Relaxed surfaces of SnAl8O14 (C2/m)

Miller indices refer to the conventional cell with roughly a = 27.5 Å, b = 3.0 Å, c = 17.0 Å, beta = 95.8°. A slab's termination, or an adsorbate's site, needn't be the most stable one. Unless it was free, the lattice is the bulk crystal's, which may come from another functional.

A (100) slab with NH3 added as an adsorbate (48 Al, 3 H, 1 N, 84 O and 6 Sn atoms), relaxed in r2SCAN with the first 42 atoms held:
142
Lattice="5.9212 0 0 0 17.0227 0 0 0 26.373" pbc="T T F"
O 2.959 14.33 5.919
O 5.919 14.33 5.919
O 2.958 16.797 5.867
O 5.919 16.797 5.867
O 2.959 3.002 5.982
O 5.919 3.002 5.982
O 2.959 5.458 5.969
O 5.92 5.458 5.969
O 2.959 8.66 5.983
O 5.919 8.66 5.983
O 2.959 11.117 5.974
O 5.919 11.117 5.974
Al 1.478 15.563 6.11
Al 4.439 15.563 6.11
Al 1.478 4.218 6.206
Al 4.439 4.218 6.206
Al 1.479 9.913 6.201
Al 4.439 9.914 6.201
Al 2.959 1.353 6.735
Al 5.919 1.353 6.735
Al 2.959 7.058 6.772
Al 5.919 7.058 6.772
Al 2.959 12.744 6.789
Al 5.919 12.744 6.789
O 1.478 1.333 7.719
O 4.439 1.333 7.719
O 1.479 7.04 7.791
O 4.439 7.04 7.791
O 1.478 12.719 7.766
O 4.439 12.719 7.766
O 1.478 15.604 7.909
O 4.439 15.604 7.908
O 1.478 4.267 8.019
O 4.439 4.267 8.019
O 1.478 9.899 8.014
O 4.439 9.899 8.014
Al 2.959 15.544 8.835
Al 5.919 15.545 8.836
Al 2.959 4.127 8.944
Al 5.919 4.127 8.944
Al 2.959 10.009 8.935
Al 5.919 10.009 8.935
Al 1.478 1.45 9.64
Al 4.439 1.449 9.639
O 2.959 2.558 9.634
O 5.919 2.558 9.634
O 2.959 14.036 9.666
O 5.919 14.036 9.666
O 2.959 0.021 9.779
O 5.919 0.021 9.779
O 2.959 8.468 9.816
O 5.919 8.468 9.816
O 2.959 11.487 9.832
O 5.919 11.487 9.832
Al 1.479 12.917 9.757
Al 4.439 12.916 9.757
Sn 1.478 7.113 9.919
Sn 4.439 7.114 9.919
O 2.959 5.608 9.952
O 5.919 5.608 9.951
O 1.479 1.299 11.537
O 4.439 1.299 11.538
O 1.478 12.637 11.576
O 4.439 12.634 11.576
Al 2.958 11.533 11.738
Al 5.92 11.533 11.738
Sn 2.959 -0.002 11.932
Sn 5.919 -0.002 11.932
O 1.478 6.772 11.857
O 4.439 6.772 11.858
O 1.479 10.247 12.011
O 4.439 10.242 12.007
Al 0 5.494 12.15
Al 2.957 5.494 12.15
O 1.479 4.387 12.301
O 4.439 4.393 12.314
O 1.479 15.72 12.328
O 4.439 15.72 12.328
Sn 1.479 9.896 13.949
Sn 4.439 9.875 13.938
O 2.962 11.402 13.905
O 5.917 11.402 13.906
Al 1.479 4.106 14.118
Al 4.439 4.1 14.123
O 0.012 5.538 14.058
O 2.945 5.538 14.057
O 0.009 8.535 14.071
O 2.948 8.535 14.071
O 2.959 16.995 14.088
O 5.92 16.995 14.088
O 0.001 2.982 14.203
O 2.957 2.982 14.203
O 2.959 14.457 14.231
O 5.92 14.457 14.23
Al 1.479 15.566 14.222
Al 4.439 15.567 14.222
Al 2.96 12.883 14.91
Al 5.919 12.883 14.91
Al 2.959 1.473 15.028
Al 5.92 1.473 15.028
Al 0.021 7.004 14.983
Al 2.936 7.004 14.983
O 1.479 12.747 15.838
O 4.439 12.753 15.84
O 1.479 7.116 15.947
O 4.439 7.116 15.857
O 1.479 1.41 15.959
O 4.439 1.41 15.958
O 1.479 4.286 16.111
O 4.439 4.278 16.09
O 1.479 9.981 16.078
O 4.439 9.992 16.055
O 1.479 15.682 16.146
O 4.44 15.682 16.146
Al 2.965 4.27 17.075
Al 5.913 4.27 17.074
Al 2.966 9.958 17.083
Al 5.912 9.958 17.081
Al 2.959 15.662 17.127
Al 5.92 15.662 17.127
Al 1.479 12.795 17.649
Al 4.439 7.102 17.65
Al 4.439 12.798 17.65
Al 4.439 1.45 17.754
Al 1.479 1.451 17.753
Al 1.478 7.099 17.833
O 2.998 5.876 17.906
O 5.881 5.876 17.905
O 3.003 8.38 17.896
O 5.875 8.379 17.896
O 2.96 11.558 17.897
O 5.918 11.558 17.897
O 2.959 14.014 17.884
O 5.92 14.014 17.884
O 2.959 0.215 18.003
O 5.92 0.215 18.003
O 2.96 2.684 17.958
O 5.918 2.684 17.957
N 1.481 7.132 19.881
H 0.651 7.599 20.227
H 2.29 7.641 20.217
H 1.509 6.189 20.254

A (100) slab with NH3 added as an adsorbate (48 Al, 3 H, 1 N, 84 O and 6 Sn atoms), relaxed in r2SCAN with the first 42 atoms held:
142
Lattice="5.9212 0 0 0 17.0227 0 0 0 26.373" pbc="T T F"
O 2.959 14.33 5.919
O 5.919 14.33 5.919
O 2.958 16.797 5.867
O 5.919 16.797 5.867
O 2.959 3.002 5.982
O 5.919 3.002 5.982
O 2.959 5.458 5.969
O 5.92 5.458 5.969
O 2.959 8.66 5.983
O 5.919 8.66 5.983
O 2.959 11.117 5.974
O 5.919 11.117 5.974
Al 1.478 15.563 6.11
Al 4.439 15.563 6.11
Al 1.478 4.218 6.206
Al 4.439 4.218 6.206
Al 1.479 9.913 6.201
Al 4.439 9.914 6.201
Al 2.959 1.353 6.735
Al 5.919 1.353 6.735
Al 2.959 7.058 6.772
Al 5.919 7.058 6.772
Al 2.959 12.744 6.789
Al 5.919 12.744 6.789
O 1.478 1.333 7.719
O 4.439 1.333 7.719
O 1.479 7.04 7.791
O 4.439 7.04 7.791
O 1.478 12.719 7.766
O 4.439 12.719 7.766
O 1.478 15.604 7.909
O 4.439 15.604 7.908
O 1.478 4.267 8.019
O 4.439 4.267 8.019
O 1.478 9.899 8.014
O 4.439 9.899 8.014
Al 2.959 15.544 8.835
Al 5.919 15.545 8.836
Al 2.959 4.127 8.944
Al 5.919 4.127 8.944
Al 2.959 10.009 8.935
Al 5.919 10.009 8.935
Al 1.478 1.447 9.644
Al 4.439 1.447 9.644
O 2.959 2.558 9.636
O 5.919 2.558 9.637
O 2.959 14.035 9.661
O 5.919 14.035 9.661
O 2.958 0.019 9.781
O 5.919 0.019 9.781
O 2.959 8.469 9.819
O 5.919 8.469 9.819
O 2.959 11.487 9.833
O 5.919 11.487 9.832
Al 1.478 12.919 9.752
Al 4.439 12.918 9.752
Sn 1.478 7.115 9.92
Sn 4.439 7.114 9.919
O 2.959 5.606 9.953
O 5.92 5.606 9.953
O 1.479 1.29 11.54
O 4.438 1.289 11.541
O 1.479 12.651 11.57
O 4.439 12.651 11.57
Al 2.958 11.553 11.739
Al 5.92 11.553 11.739
O 1.479 6.762 11.856
O 4.439 6.761 11.856
Sn 2.958 17.01 11.936
Sn 5.919 17.012 11.938
O 1.478 10.269 12.022
O 4.439 10.273 12.029
Al 2.959 5.478 12.133
Al 5.919 5.477 12.133
O 1.479 4.375 12.296
O 4.439 4.375 12.297
O 1.477 15.71 12.334
O 4.439 15.709 12.338
O 0.008 11.419 13.948
O 2.948 11.419 13.949
O 2.959 5.531 14.039
O 5.92 5.531 14.039
Sn 1.478 9.909 13.957
Sn 4.439 9.919 13.963
Al 1.479 4.1 14.114
Al 4.439 4.1 14.114
O 2.96 8.555 14.053
O 5.917 8.555 14.053
O 0.001 16.993 14.088
O 2.954 16.993 14.088
O 2.959 2.983 14.208
O 5.92 2.983 14.207
Al 4.438 15.548 14.23
Al 1.478 15.563 14.234
O 0.006 14.447 14.256
O 2.95 14.447 14.257
Al 2.959 7.013 14.929
Al 5.919 7.014 14.929
Al 2.959 1.469 15.029
Al 5.92 1.47 15.029
Al 0.02 12.888 14.983
Al 2.936 12.888 14.984
O 1.478 7.118 15.855
O 4.439 7.115 15.856
O 4.439 12.747 15.86
O 1.479 1.416 15.96
O 4.439 1.418 15.959
O 1.478 12.755 15.951
O 1.479 4.298 16.104
O 4.439 4.297 16.105
O 1.478 9.97 16.093
O 4.438 9.959 16.077
O 4.438 15.703 16.137
O 1.477 15.693 16.157
Al 2.959 4.272 17.078
Al 5.92 4.272 17.078
Al 2.964 9.959 17.1
Al 5.913 9.958 17.098
Al 2.965 15.666 17.127
Al 5.911 15.665 17.127
Al 1.478 7.103 17.664
Al 4.439 7.1 17.665
Al 4.437 12.802 17.655
Al 1.478 1.455 17.754
Al 4.439 1.456 17.755
Al 1.478 12.807 17.841
O 2.958 5.898 17.9
O 5.92 5.898 17.9
O 2.959 8.354 17.898
O 5.918 8.355 17.897
O 3.004 11.537 17.922
O 5.875 11.537 17.923
O 2.998 14.04 17.902
O 5.879 14.039 17.903
O 2.959 0.222 18.009
O 5.917 0.221 18.009
O 2.958 2.69 17.954
O 5.92 2.689 17.954
N 1.475 12.782 19.892
H 0.712 12.193 20.205
H 2.34 12.385 20.237
H 1.357 13.71 20.282

A (100) slab (48 Al, 84 O and 6 Sn atoms), relaxed in r2SCAN with the first 42 atoms held:
138
Lattice="5.9212 0 0 0 17.0227 0 0 0 26.373" pbc="T T F"
O 2.959 14.33 5.919
O 5.919 14.33 5.919
O 2.958 16.797 5.867
O 5.919 16.797 5.867
O 2.959 3.002 5.982
O 5.919 3.002 5.982
O 2.959 5.458 5.969
O 5.92 5.458 5.969
O 2.959 8.66 5.983
O 5.919 8.66 5.983
O 2.959 11.117 5.974
O 5.919 11.117 5.974
Al 1.478 15.563 6.11
Al 4.439 15.563 6.11
Al 1.478 4.218 6.206
Al 4.439 4.218 6.206
Al 1.479 9.913 6.201
Al 4.439 9.914 6.201
Al 2.959 1.353 6.735
Al 5.919 1.353 6.735
Al 2.959 7.058 6.772
Al 5.919 7.058 6.772
Al 2.959 12.744 6.789
Al 5.919 12.744 6.789
O 1.478 1.333 7.719
O 4.439 1.333 7.719
O 1.479 7.04 7.791
O 4.439 7.04 7.791
O 1.478 12.719 7.766
O 4.439 12.719 7.766
O 1.478 15.604 7.909
O 4.439 15.604 7.908
O 1.478 4.267 8.019
O 4.439 4.267 8.019
O 1.478 9.899 8.014
O 4.439 9.899 8.014
Al 2.959 15.544 8.835
Al 5.919 15.545 8.836
Al 2.959 4.127 8.944
Al 5.919 4.127 8.944
Al 2.959 10.009 8.935
Al 5.919 10.009 8.935
Al 1.478 1.448 9.641
Al 4.439 1.448 9.641
O 2.959 2.558 9.634
O 5.919 2.558 9.634
O 2.959 14.035 9.662
O 5.919 14.035 9.663
O 2.959 0.02 9.782
O 5.919 0.02 9.782
O 2.959 8.468 9.818
O 5.919 8.468 9.818
O 2.959 11.486 9.832
O 5.919 11.486 9.832
Al 1.478 12.918 9.755
Al 4.439 12.918 9.755
Sn 1.478 7.114 9.92
Sn 4.439 7.114 9.919
O 2.959 5.607 9.952
O 5.919 5.607 9.952
O 1.478 1.299 11.538
O 4.439 1.299 11.538
O 1.478 12.644 11.573
O 4.439 12.644 11.573
Al 2.959 11.543 11.737
Al 5.919 11.543 11.738
Sn 2.959 0 11.938
Sn 5.919 0.001 11.938
O 1.478 6.764 11.856
O 4.439 6.764 11.856
O 1.478 10.26 12.02
O 4.439 10.26 12.02
Al 2.959 5.481 12.139
Al 5.919 5.481 12.139
O 1.478 4.38 12.304
O 4.439 4.38 12.304
O 1.478 15.725 12.338
O 4.439 15.724 12.337
O 2.959 11.417 13.923
O 5.919 11.417 13.923
O 2.959 5.538 14.044
O 5.919 5.538 14.044
Sn 1.478 9.91 13.957
Sn 4.439 9.91 13.957
Al 1.478 4.105 14.122
Al 4.439 4.106 14.122
O 2.959 8.555 14.058
O 5.919 8.555 14.058
O 2.959 17.004 14.094
O 5.919 17.004 14.094
O 2.959 2.989 14.213
O 5.919 2.989 14.214
O 2.959 14.466 14.242
O 5.919 14.466 14.242
Al 1.478 15.576 14.235
Al 4.439 15.576 14.235
Al 2.959 7.015 14.942
Al 5.919 7.015 14.942
Al 2.959 12.897 14.932
Al 5.919 12.897 14.932
Al 2.959 1.479 15.04
Al 5.919 1.479 15.04
O 1.479 7.125 15.863
O 4.439 7.125 15.863
O 1.478 12.757 15.857
O 4.439 12.757 15.857
O 1.479 1.419 15.967
O 4.439 1.42 15.967
O 1.479 4.305 16.11
O 4.439 4.305 16.11
O 1.478 9.983 16.085
O 4.439 9.983 16.085
O 1.479 15.691 16.156
O 4.439 15.691 16.156
Al 2.959 4.28 17.087
Al 5.919 4.28 17.087
Al 2.959 9.966 17.105
Al 5.919 9.966 17.105
Al 2.959 15.671 17.141
Al 5.919 15.671 17.141
Al 1.478 7.11 17.676
Al 4.439 7.111 17.676
Al 1.479 12.805 17.671
Al 4.439 12.806 17.671
Al 1.479 1.461 17.765
Al 4.439 1.461 17.766
O 2.959 5.907 17.903
O 5.92 5.907 17.903
O 2.959 8.364 17.894
O 5.919 8.364 17.894
O 2.959 11.566 17.907
O 5.919 11.566 17.907
O 2.959 14.022 17.894
O 5.919 14.022 17.894
O 2.959 0.227 18.009
O 5.919 0.227 18.009
O 2.959 2.695 17.957
O 5.919 2.695 17.956
